Relaxed structures from a DFT study of an O vacancy near the interface of amorphous Al2O3 on amorphous InGaZn4O7

They can include metastable forms and reference structures, such as a clean host or a free molecule. Learned potentials proposed many of the starting structures, and made any amorphous part.

A periodic cell (Al52Ga11In11O154Zn44, charge -2), relaxed in r2SCAN:
272
Lattice="11 0 0 0 11 0 0 0 25.5228" pbc="T T T"
Al 3.568 1.321 0.018
Zn 3.498 4.373 0.084
O 5.449 3.877 0.158
O 8.519 7.715 0.163
Zn 0.513 1.315 0.251
Al 10.616 4.56 0.346
Zn 2.165 6.963 0.403
Zn 5.011 8.584 0.367
Ga 6.581 0.433 0.503
Zn 10.446 7.881 0.577
O 6.947 9.669 0.575
In 7.449 5.725 0.667
O 3.122 8.819 0.779
Zn 8.573 2.203 1.42
O 2.869 5.573 1.447
O 5.865 7.147 1.392
O 3.897 1.79 1.679
O 10.368 1.477 1.845
O 7.68 3.84 1.976
O 6.803 1.284 2.11
O 10.768 4.413 2.128
In 7.675 8.345 2.126
O 0.741 7.583 2.199
In 5.625 3.101 2.304
Zn 4.366 6.448 2.416
O 8.427 6.428 2.464
Zn 1.231 5.683 2.621
Zn 2.299 8.863 2.641
O 9.478 9.289 2.948
Zn 10.681 10.818 2.861
O 1.617 10.639 2.962
Ga 3.007 0.885 3.066
Zn 0.286 2.72 3.179
O 4.724 4.75 3.274
In 8.88 4.69 3.563
O 3.655 7.828 3.632
O 6.88 9.506 3.62
O 4.347 10.801 3.72
Zn 6.253 0.458 3.776
O 2.109 2.387 3.755
Zn 10.434 7.718 3.811
O 5.216 2.321 4.394
Zn 5.169 8.87 4.404
O 1.855 5.429 4.461
Ga 8.566 9.937 4.603
O 10.195 3.263 4.73
In 3.316 3.796 4.712
O 10.239 0.068 4.842
Zn 5.709 5.588 4.756
O 9.816 6.12 4.892
O 7.348 4.554 4.953
Zn 2.471 7.26 5.126
O 0.801 8.336 5.11
O 7.593 0.385 5.3
O 6.276 7.281 5.344
Zn 0.982 10.297 5.412
Zn 4.377 0.593 5.566
O 8.897 8.46 5.643
In 0.266 4.856 5.78
Zn 9.474 1.574 5.884
O 2.526 0.363 6.029
Ga 8.054 6.757 6.004
In 6.415 3.084 6.115
O 4.597 4.596 6.099
O 5.027 9.694 6.212
O 1.797 3.631 6.662
O 3.268 7.682 6.828
Zn 6.631 10.744 6.917
O 5.429 1.398 7.03
Zn 1.59 1.679 6.971
In 10.641 8.189 7.021
O 8.24 2.392 7.136
Zn 5.307 7.941 7.053
Zn 3.057 9.67 7.305
O 0.533 6.197 7.47
O 1.014 9.734 7.465
O 10.795 1.554 7.588
Zn 4.754 5.086 7.989
O 6.313 3.985 8.115
Zn 7.506 5.6 8.099
Zn 2.346 6.832 8.255
Zn 9.739 2.921 8.482
Ga 2.013 3.868 8.514
O 5.705 6.737 8.471
O 6.99 9.831 8.52
Zn 4.296 1.215 8.58
Zn 7.064 2.31 8.749
Zn 0.17 10.964 8.708
O 2.652 2.18 8.905
In 8.668 8.655 8.948
O 3.976 10.338 8.893
O 3.166 5.154 9.125
Zn 10.421 5.739 9.092
O 8.847 4.624 9.194
O 0.478 4.008 9.495
O 9.67 10.339 9.845
O 5.749 1.461 9.923
O 2.491 7.769 9.888
O 8.657 2.175 10.075
Zn 5.905 10.277 10.103
O 1.317 0.055 10.306
Zn 5.792 7.349 10.306
O 10.643 7.108 10.407
O 7.732 7.439 10.371
In 2.996 9.686 10.639
Ga 8.674 0.524 10.912
In 2.255 1.79 11.009
Ga 8.462 3.837 10.974
Zn 3.603 5.185 11.16
Ga 1.269 7.332 11.157
O 4.912 8.893 11.2
O 6.666 3.96 11.342
Ga 5.513 2.502 11.393
Zn 0.511 4.467 11.44
Zn 10.925 10.111 11.456
O 7.211 10.673 11.517
O 3.823 3.267 11.6
Zn 9.071 7.109 11.685
O 3.61 0.389 11.812
O 9.664 4.979 11.79
O 5.068 6.223 11.871
O 1.849 5.802 12.108
O 1.323 8.91 12.092
O 0.837 2.732 12.234
O 9.903 0.531 12.278
O 9.473 8.732 12.727
Zn 6.538 5.352 12.754
O 8.498 2.724 12.911
Zn 4.804 7.9 12.908
Zn 7.815 9.664 13.021
O 5.688 1.7 13.164
Ga 10.233 2.11 13.189
Al 4.201 0.578 13.426
O 8.051 6.291 13.591
Zn 9.707 5.357 13.732
Zn 0.098 8.645 13.701
O 3.099 7.565 13.892
Zn 4.344 3.312 13.964
Al 2.089 6.105 14.035
Ga 7.167 2.49 14.12
O 6.372 8.351 14.107
Zn 1.647 2.704 14.168
O 0.298 6.717 14.239
O 3.255 1.682 14.32
O 6.213 4.135 14.33
O 2.772 4.454 14.272
O 4.275 10.022 14.329
O 10.562 3.831 14.39
O 0.208 1.368 14.531
O 7.241 10.651 14.641
Al 2.912 8.966 14.935
O 1.298 9.697 14.857
Al 7.601 7.345 14.957
Al 5.822 9.768 15.249
Al 0.394 0.048 15.581
O 7.808 1.918 15.788
O 9.048 7.855 15.861
Al 8.152 0.213 15.994
Al 5.915 4.801 16.041
O 4.377 5.719 16.03
O 1.882 6.052 16.026
O 9.742 10.457 15.977
O 4.614 3.27 16.148
Al 10.779 3.806 16.108
Al 0.235 6.733 16.059
Al 3.02 4.428 16.156
O 6.867 6.392 16.233
O 1.513 3.286 16.277
O 5.327 0.176 16.562
O 10.133 5.457 16.607
O 3.207 8.456 16.593
O 6.332 8.905 16.713
O 7.398 4.179 16.978
Al 9.749 8.99 16.969
O 0.916 0.543 17.11
Al 4.839 1.8 17.089
O 0.353 8.226 17.059
O 9.865 2.894 17.238
Al 3.481 6.506 17.393
Al 1.621 2.021 17.54
Al 7.963 2.57 17.528
Al 8.534 5.423 17.509
O 7.733 0.001 17.73
Al 6.401 7.473 17.8
Al 1.94 8.685 17.819
O 3.289 1.55 17.941
O 3.082 4.728 17.948
Al 6.063 10.258 17.982
O 6.165 2.343 18.204
O 4.996 6.584 18.443
O 7.755 6.614 18.584
O 2.396 7.214 18.621
O 9.478 9.428 18.674
O 1.089 2.946 18.941
O 2.216 10.043 18.864
O 8.786 1.904 19.077
Al 10.19 3.09 19.09
O 9.144 4.582 19.071
O 5.971 8.834 19.092
Al 8.922 0.14 19.236
O 5.072 0.145 19.34
Al 3.313 0.366 19.27
Al 2.494 4.193 19.499
Al 5.711 3.082 19.72
O 6.419 4.68 20.042
O 3.911 3.079 20.108
O 1.097 5.301 20.058
Al 8.157 5.614 20.14
Al 5.156 5.92 20.07
Al 9.979 8.491 20.068
O 0.705 8.413 20.166
O 10.649 0.254 20.273
Al 1.987 6.964 20.329
Al 1.155 10.146 20.437
O 9.333 6.968 20.467
O 3.534 5.557 20.628
Al 5.007 8.627 20.563
O 7.736 10.809 20.552
O 2.417 0.418 20.814
Al 6.085 0.332 20.887
O 10.49 3.038 20.933
O 3.278 8.312 20.98
O 5.88 2.061 21.154
O 5.817 7.14 21.186
Al 0.527 4.375 21.421
O 9.473 9.169 21.638
Al 10.701 1.439 21.67
O 5.256 9.965 21.655
Al 4.225 2.605 21.847
O 2.137 3.76 22.035
O 8.325 5.529 22.008
O 1.79 6.62 22.137
Al 8.991 7.28 22.186
Al 8.378 10.47 22.227
O 0.898 10.063 22.391
O 9.193 1.123 22.525
Al 3.233 5.313 22.511
Al 2.299 0.311 22.614
O 3.922 1.129 22.779
O 4.662 4.062 22.801
Al 2.935 8.042 22.754
O 1.022 1.623 22.922
O 6.794 0.301 22.965
O 10.736 4.8 22.963
O 7.592 7.913 23.004
Al 5.932 7.194 23.08
O 4.168 6.797 23.155
Al 8.895 4.568 23.337
O 10.397 7.472 23.263
O 7.493 3.354 23.391
Al 10.573 9.278 23.414
Al 5.021 10.52 23.384
Al 7.845 1.638 23.549
O 3.217 9.81 23.477
Al 0.771 6.343 23.677
Al 1.593 3.256 23.779
O 8.919 9.926 23.894
Al 5.974 4.188 23.998
O 2.221 5.073 24.09
O 5.7 8.835 24.082
O 6.492 5.845 24.182
O 1.894 7.837 24.224
Al 7.669 8.848 24.568
O 2.981 2.728 24.751
Al 2.057 9.54 25.007
O 4.995 0.373 25.063
O 0.348 3.139 25.115
O 9.021 4.715 25.104
O 0.241 9.483 25.123
O 7.949 1.413 25.264
O 2.112 0.311 25.403
O 0.286 6.137 25.449

A periodic cell (Al52Ga11In11O154Zn44, charge -1, net moment 1 μB), relaxed in r2SCAN:
272
Lattice="11 0 0 0 11 0 0 0 25.5228" pbc="T T T"
Al 3.578 1.324 0.036
Zn 3.518 4.371 0.076
Zn 0.52 1.316 0.238
O 5.473 3.883 0.171
O 8.53 7.723 0.169
Al 10.631 4.565 0.347
Zn 2.208 6.937 0.36
Zn 5.025 8.598 0.359
Ga 6.599 0.447 0.499
Zn 10.467 7.888 0.541
O 6.96 9.682 0.572
In 7.472 5.756 0.67
O 3.137 8.81 0.779
Zn 8.585 2.214 1.431
O 2.9 5.576 1.45
O 5.89 7.168 1.397
O 3.908 1.813 1.697
O 10.388 1.491 1.852
O 7.705 3.858 2.034
O 6.822 1.295 2.108
O 10.787 4.43 2.134
In 7.685 8.379 2.123
O 0.76 7.588 2.185
In 5.645 3.118 2.291
Zn 4.384 6.475 2.402
O 8.443 6.462 2.498
Zn 1.261 5.694 2.608
Zn 2.308 8.858 2.625
Zn 10.694 10.832 2.856
O 9.49 9.301 2.951
O 1.636 10.632 3.013
Ga 3.011 0.895 3.067
Zn 0.298 2.732 3.178
O 4.764 4.787 3.292
In 8.91 4.72 3.573
O 3.692 7.856 3.639
O 6.889 9.53 3.635
Zn 6.295 0.525 3.814
O 2.126 2.396 3.78
Zn 10.467 7.723 3.755
O 4.377 10.886 3.77
O 5.383 2.402 4.402
Zn 5.172 8.933 4.419
O 1.883 5.442 4.459
Ga 8.584 9.939 4.604
O 10.186 3.284 4.723
In 3.336 3.816 4.702
O 10.253 0.073 4.838
Zn 5.665 5.676 4.767
O 9.864 6.154 4.919
O 7.453 4.857 5.134
Zn 2.505 7.279 5.126
O 0.822 8.333 5.077
O 7.638 0.387 5.334
O 6.282 7.32 5.447
Zn 0.996 10.296 5.381
Zn 4.376 0.62 5.616
O 8.888 8.461 5.662
In 0.301 4.842 5.774
Zn 9.452 1.563 5.886
Ga 8.059 6.708 5.865
O 2.521 0.344 6.077
O 4.616 4.612 6.095
In 6.443 3.2 6.152
O 5.028 9.749 6.216
O 1.817 3.62 6.659
O 3.282 7.708 6.838
In 10.645 8.125 6.941
Zn 6.639 10.783 6.927
O 5.444 1.454 7.044
Zn 1.57 1.672 6.989
O 8.223 2.443 7.122
Zn 5.345 8.06 7.131
Zn 3.012 9.673 7.322
O 0.544 6.184 7.465
O 0.952 9.688 7.453
O 10.763 1.541 7.579
Zn 4.72 5.116 7.971
O 6.298 4.048 8.178
Zn 2.348 6.841 8.25
Zn 9.728 2.913 8.483
Ga 2.021 3.857 8.516
O 5.658 6.766 8.495
O 6.9 9.71 8.473
Zn 4.291 1.214 8.578
Zn 7.381 5.69 8.642
Zn 0.133 10.938 8.687
Zn 7.042 2.35 8.757
O 2.634 2.156 8.891
In 8.621 8.591 8.896
O 3.957 10.333 8.905
O 3.154 5.158 9.121
Zn 10.443 5.704 9.09
O 8.871 4.586 9.226
O 0.486 3.987 9.496
O 9.617 10.274 9.787
O 5.747 1.448 9.921
O 2.481 7.757 9.892
O 8.638 2.136 10.061
Zn 5.852 10.273 10.078
O 7.697 7.198 10.242
O 1.272 0.035 10.286
Zn 5.713 7.372 10.345
O 10.615 7.116 10.366
In 2.957 9.675 10.652
Ga 8.643 0.474 10.874
In 2.224 1.768 10.993
Ga 8.475 3.756 11.05
Ga 1.239 7.315 11.143
Zn 3.577 5.171 11.174
O 4.882 8.894 11.225
O 6.662 3.954 11.321
Ga 5.487 2.505 11.383
Zn 0.506 4.444 11.447
Zn 10.879 10.065 11.425
O 7.2 10.582 11.463
O 3.793 3.251 11.555
Zn 9.039 7.055 11.65
O 3.578 0.375 11.804
O 9.662 4.967 11.794
O 5.044 6.212 11.882
O 1.825 5.793 12.097
O 1.291 8.893 12.078
O 9.869 0.499 12.24
O 0.814 2.705 12.223
O 9.443 8.699 12.662
Zn 6.522 5.337 12.751
O 8.486 2.696 12.879
Zn 4.784 7.888 12.939
Zn 7.796 9.644 13.023
O 5.678 1.686 13.142
Ga 10.224 2.069 13.171
Al 4.186 0.563 13.415
O 8.041 6.283 13.57
Zn 9.703 5.348 13.742
Zn 0.058 8.623 13.684
O 3.074 7.555 13.884
Zn 4.34 3.293 14.001
Al 2.07 6.092 14.036
Ga 7.155 2.473 14.11
O 6.37 8.347 14.1
Zn 1.632 2.687 14.166
O 0.275 6.702 14.225
O 3.246 1.669 14.31
O 6.212 4.12 14.322
O 2.76 4.44 14.256
O 4.263 10.007 14.322
O 10.53 3.794 14.382
O 0.205 1.329 14.5
O 7.23 10.654 14.624
O 1.27 9.666 14.841
Al 7.597 7.332 14.948
Al 2.892 8.953 14.932
Al 5.813 9.768 15.248
Al 0.383 0.025 15.572
O 7.811 1.914 15.768
O 9.059 7.842 15.835
Al 8.145 0.207 15.983
Al 5.911 4.797 16.04
O 4.366 5.71 16.018
O 1.861 6.038 16.005
O 9.729 10.442 15.965
O 4.607 3.262 16.141
Al 10.765 3.791 16.101
Al 3 4.428 16.149
Al 0.216 6.728 16.05
O 6.851 6.389 16.219
O 1.502 3.273 16.263
O 5.325 0.171 16.554
O 10.124 5.442 16.594
O 3.197 8.445 16.587
O 6.353 8.907 16.705
O 7.397 4.172 16.975
Al 9.74 8.978 16.964
O 0.912 0.533 17.093
Al 4.835 1.794 17.087
O 0.344 8.213 17.06
O 9.857 2.882 17.238
Al 3.489 6.501 17.394
Al 1.614 2.01 17.532
Al 7.959 2.556 17.525
Al 8.542 5.401 17.518
O 7.731 0.017 17.724
Al 6.407 7.468 17.792
Al 1.933 8.674 17.82
O 3.284 1.546 17.935
O 3.074 4.726 17.937
Al 6.067 10.256 17.978
O 6.16 2.341 18.198
O 5.005 6.572 18.434
O 7.764 6.61 18.571
O 2.402 7.207 18.62
O 9.47 9.427 18.666
O 1.087 2.942 18.932
O 2.216 10.039 18.856
O 8.78 1.906 19.085
Al 10.19 3.084 19.094
O 9.152 4.58 19.077
O 5.969 8.83 19.083
Al 8.924 0.142 19.236
O 5.074 0.144 19.331
Al 3.314 0.36 19.26
Al 2.493 4.188 19.49
Al 5.717 3.086 19.715
O 6.426 4.684 20.042
O 3.916 3.086 20.105
O 1.105 5.295 20.061
Al 8.161 5.615 20.141
Al 5.163 5.923 20.069
Al 9.98 8.494 20.063
O 0.707 8.41 20.156
O 10.653 0.252 20.267
Al 1.993 6.96 20.328
Al 1.16 10.143 20.429
O 9.327 6.976 20.465
O 3.541 5.562 20.63
Al 5.012 8.633 20.562
O 7.737 10.807 20.551
O 2.421 0.42 20.803
Al 6.087 0.336 20.875
O 10.502 3.034 20.937
O 3.282 8.319 20.978
O 5.886 2.064 21.149
O 5.823 7.146 21.185
Al 0.536 4.37 21.425
O 9.482 9.173 21.639
Al 10.711 1.433 21.67
O 5.263 9.973 21.654
Al 4.235 2.612 21.846
O 2.147 3.761 22.046
O 8.335 5.532 22.013
O 1.797 6.621 22.138
Al 8.996 7.283 22.185
Al 8.381 10.473 22.226
O 0.911 10.062 22.379
O 9.202 1.123 22.524
Al 3.244 5.318 22.511
Al 2.312 0.311 22.599
Al 2.94 8.051 22.749
O 3.931 1.134 22.776
O 4.674 4.066 22.809
O 1.033 1.616 22.931
O 6.802 0.308 22.977
O 10.746 4.803 22.969
O 7.599 7.917 23.006
Al 5.939 7.201 23.079
O 4.174 6.807 23.158
Al 8.906 4.573 23.343
O 10.401 7.476 23.267
O 7.507 3.36 23.397
Al 10.581 9.286 23.4
Al 5.032 10.536 23.383
O 3.222 9.823 23.484
Al 7.86 1.643 23.551
Al 0.775 6.346 23.669
Al 1.606 3.253 23.782
O 8.928 9.931 23.894
Al 5.991 4.195 24.001
O 2.238 5.079 24.098
O 5.711 8.846 24.081
O 6.499 5.855 24.192
O 1.898 7.846 24.22
Al 7.677 8.855 24.564
O 2.99 2.725 24.76
Al 2.068 9.546 25.01
O 5.005 0.383 25.073
O 0.359 3.142 25.118
O 9.028 4.72 25.118
O 0.252 9.499 25.113
O 7.971 1.43 25.27
O 0.301 6.14 25.447
O 2.128 0.306 25.459

A periodic cell (Al52Ga11In11O154Zn44), relaxed in r2SCAN:
272
Lattice="11 0 0 0 11 0 0 0 25.5228" pbc="T T T"
Al 3.615 1.344 0.049
Zn 3.565 4.385 0.042
Zn 0.546 1.313 0.238
O 5.518 3.877 0.167
O 8.555 7.749 0.163
Al 10.679 4.561 0.353
Zn 2.227 6.973 0.4
Zn 10.503 7.883 0.419
Zn 5.08 8.625 0.388
Ga 6.638 0.486 0.516
O 7 9.717 0.597
In 7.561 5.793 0.672
O 3.201 8.844 0.795
Zn 8.618 2.29 1.442
O 2.989 5.587 1.432
O 6.002 7.185 1.422
O 3.948 1.863 1.706
O 10.41 1.516 1.86
O 6.864 1.339 2.133
O 7.76 3.949 2.085
O 10.864 4.447 2.138
O 0.887 7.585 2.06
In 7.742 8.423 2.137
In 5.702 3.167 2.279
Zn 4.46 6.497 2.375
O 8.674 6.556 2.501
Zn 1.361 5.667 2.589
Zn 2.354 8.893 2.645
Zn 10.684 10.865 2.858
O 9.53 9.303 3.033
O 1.656 10.678 3.042
Ga 3.045 0.936 3.052
Zn 0.321 2.764 3.176
O 4.873 4.844 3.308
Zn 10.521 7.631 3.496
O 3.793 7.888 3.608
In 8.936 4.841 3.672
O 6.952 9.523 3.699
Zn 6.335 0.541 3.831
O 2.155 2.417 3.81
O 4.407 10.939 3.789
O 5.407 2.451 4.423
O 1.993 5.442 4.442
Zn 5.221 8.957 4.469
O 10.195 3.332 4.724
In 3.445 3.822 4.658
Ga 8.636 9.918 4.696
Zn 5.722 5.764 4.805
O 0.988 8.403 4.8
O 10.27 0.098 4.853
O 10.098 6.279 4.932
Zn 2.634 7.268 5.07
O 7.509 4.977 5.229
Zn 1.071 10.348 5.224
O 7.66 0.39 5.37
Zn 4.357 0.645 5.637
O 6.252 7.401 5.584
In 0.391 4.824 5.735
Zn 9.441 1.571 5.898
O 8.869 8.563 5.983
O 2.5 0.334 6.139
O 4.644 4.664 6.097
In 6.461 3.267 6.159
O 4.98 9.803 6.234
Ga 7.925 6.829 6.286
In 10.803 7.967 6.507
O 1.837 3.624 6.685
O 3.241 7.721 6.838
Zn 6.62 10.801 6.916
Zn 1.53 1.696 6.979
O 5.442 1.49 7.078
O 8.211 2.469 7.128
Zn 5.308 8.167 7.259
Zn 2.921 9.658 7.316
O 0.838 9.54 7.382
O 0.507 6.204 7.464
O 10.737 1.529 7.589
Zn 4.694 5.126 7.983
O 6.285 4.077 8.199
Zn 2.329 6.83 8.243
O 6.707 9.633 8.435
Zn 9.693 2.913 8.489
Ga 1.995 3.852 8.54
Zn 4.24 1.212 8.561
Zn 7.397 5.744 8.572
O 5.561 6.782 8.556
Zn 0.131 10.861 8.586
Zn 6.969 2.356 8.744
O 2.591 2.147 8.907
O 3.843 10.336 8.921
Zn 10.355 5.713 9.046
O 3.121 5.155 9.137
O 8.819 4.564 9.277
O 0.431 4.014 9.466
In 8.212 8.784 9.545
O 9.601 10.285 9.693
O 2.383 7.735 9.89
O 5.71 1.401 9.957
O 8.556 2.126 10.053
Zn 5.64 10.297 10.071
O 1.196 0.006 10.253
O 10.447 7.19 10.272
O 7.551 7.064 10.413
Zn 5.515 7.258 10.4
In 2.857 9.629 10.678
Ga 8.618 0.489 10.834
In 2.172 1.728 10.984
Ga 8.413 3.769 11.045
Ga 1.087 7.301 11.086
Zn 3.468 5.145 11.206
O 4.801 8.872 11.241
O 7.333 10.223 11.185
O 6.601 3.954 11.336
Ga 5.426 2.517 11.384
Zn 0.447 4.404 11.425
Zn 10.837 10.081 11.429
O 3.723 3.223 11.539
Zn 9.002 6.937 11.745
O 3.508 0.331 11.809
O 9.626 4.957 11.826
O 4.929 6.168 11.962
O 1.709 5.798 12.063
O 1.204 8.86 12.055
O 9.761 0.461 12.246
O 0.745 2.666 12.189
O 9.407 8.664 12.623
Zn 6.463 5.33 12.773
O 8.443 2.678 12.855
Zn 4.732 7.879 12.98
Zn 7.766 9.602 13.019
O 5.667 1.619 13.097
Ga 10.175 2.049 13.172
Al 4.147 0.544 13.408
O 8.003 6.249 13.599
Zn 0.01 8.603 13.686
Zn 9.659 5.297 13.796
O 3.007 7.548 13.874
Zn 4.306 3.295 14.035
Al 2.003 6.085 14.025
Ga 7.116 2.447 14.098
O 6.354 8.343 14.088
Zn 1.597 2.669 14.155
O 2.711 4.434 14.223
O 0.208 6.684 14.213
O 3.229 1.673 14.293
O 6.173 4.088 14.321
O 4.234 9.99 14.324
O 0.204 1.265 14.433
O 10.495 3.733 14.39
O 7.212 10.655 14.577
O 1.237 9.637 14.835
Al 2.857 8.933 14.941
Al 7.57 7.324 14.966
Al 5.794 9.771 15.247
Al 0.361 0.005 15.561
O 7.798 1.903 15.746
O 9.054 7.821 15.831
O 9.705 10.42 15.942
Al 8.126 0.195 15.962
O 4.33 5.704 15.999
O 1.803 6.014 15.973
Al 0.168 6.724 16.044
O 4.584 3.259 16.145
Al 10.751 3.773 16.11
Al 2.951 4.444 16.138
Al 5.883 4.786 16.051
O 1.485 3.253 16.249
O 6.799 6.386 16.215
O 5.33 0.167 16.541
O 10.099 5.419 16.58
O 3.183 8.424 16.587
O 6.388 8.913 16.689
O 7.39 4.163 16.97
Al 9.723 8.969 16.967
O 0.89 0.533 17.072
Al 4.828 1.791 17.088
O 0.327 8.2 17.065
O 9.84 2.865 17.243
Al 3.506 6.495 17.408
Al 1.609 1.997 17.53
Al 7.949 2.534 17.52
Al 8.547 5.367 17.54
O 7.735 0.037 17.712
Al 6.416 7.463 17.787
Al 1.919 8.657 17.831
O 3.28 1.532 17.926
O 3.052 4.731 17.924
Al 6.081 10.257 17.974
O 6.155 2.338 18.19
O 5.022 6.551 18.428
O 7.779 6.605 18.556
O 2.416 7.199 18.625
O 9.465 9.434 18.665
O 2.217 10.039 18.839
O 1.085 2.942 18.921
O 8.769 1.911 19.1
Al 10.189 3.075 19.106
O 9.168 4.581 19.092
O 5.968 8.823 19.066
Al 8.935 0.149 19.241
O 5.088 0.139 19.323
Al 3.327 0.349 19.25
Al 2.502 4.187 19.484
Al 5.735 3.092 19.713
O 6.451 4.688 20.046
O 3.935 3.1 20.092
O 1.126 5.294 20.072
Al 5.186 5.927 20.076
O 0.72 8.411 20.139
Al 9.992 8.508 20.063
Al 8.177 5.624 20.153
O 10.668 0.255 20.258
Al 2.016 6.961 20.336
Al 1.177 10.144 20.422
O 9.324 6.997 20.466
O 3.563 5.574 20.631
Al 5.034 8.64 20.567
O 7.749 10.802 20.554
O 2.443 0.424 20.79
Al 6.099 0.344 20.869
O 10.523 3.027 20.942
O 3.304 8.333 20.98
O 5.9 2.068 21.143
O 5.853 7.153 21.182
Al 0.565 4.356 21.427
O 9.518 9.188 21.647
Al 10.736 1.427 21.672
O 5.294 9.979 21.662
Al 4.246 2.628 21.843
O 2.186 3.75 22.04
O 8.371 5.54 22.025
O 1.828 6.637 22.143
Al 9.024 7.29 22.195
Al 8.397 10.479 22.23
O 0.947 10.064 22.357
O 9.228 1.123 22.527
Al 3.281 5.327 22.51
Al 2.346 0.314 22.584
O 3.96 1.14 22.767
O 4.712 4.079 22.808
Al 2.969 8.063 22.758
O 1.062 1.611 22.931
O 6.83 0.319 22.996
O 10.784 4.8 22.969
O 7.626 7.937 23.003
Al 5.972 7.211 23.086
O 4.209 6.821 23.157
Al 8.95 4.57 23.345
O 10.435 7.487 23.277
O 7.547 3.367 23.396
Al 10.611 9.307 23.377
Al 5.064 10.559 23.392
O 3.251 9.84 23.493
Al 7.897 1.651 23.564
Al 0.82 6.346 23.667
Al 1.639 3.25 23.779
O 8.956 9.944 23.899
Al 6.035 4.207 24
O 2.272 5.077 24.086
O 5.75 8.863 24.102
O 6.537 5.87 24.204
O 1.94 7.853 24.239
Al 7.693 8.883 24.562
O 3.027 2.729 24.752
Al 2.116 9.563 25.023
O 5.044 0.407 25.088
O 0.393 3.136 25.117
O 9.07 4.711 25.128
O 0.292 9.53 25.087
O 8.011 1.467 25.291
O 0.333 6.128 25.426
O 2.17 0.316 25.511
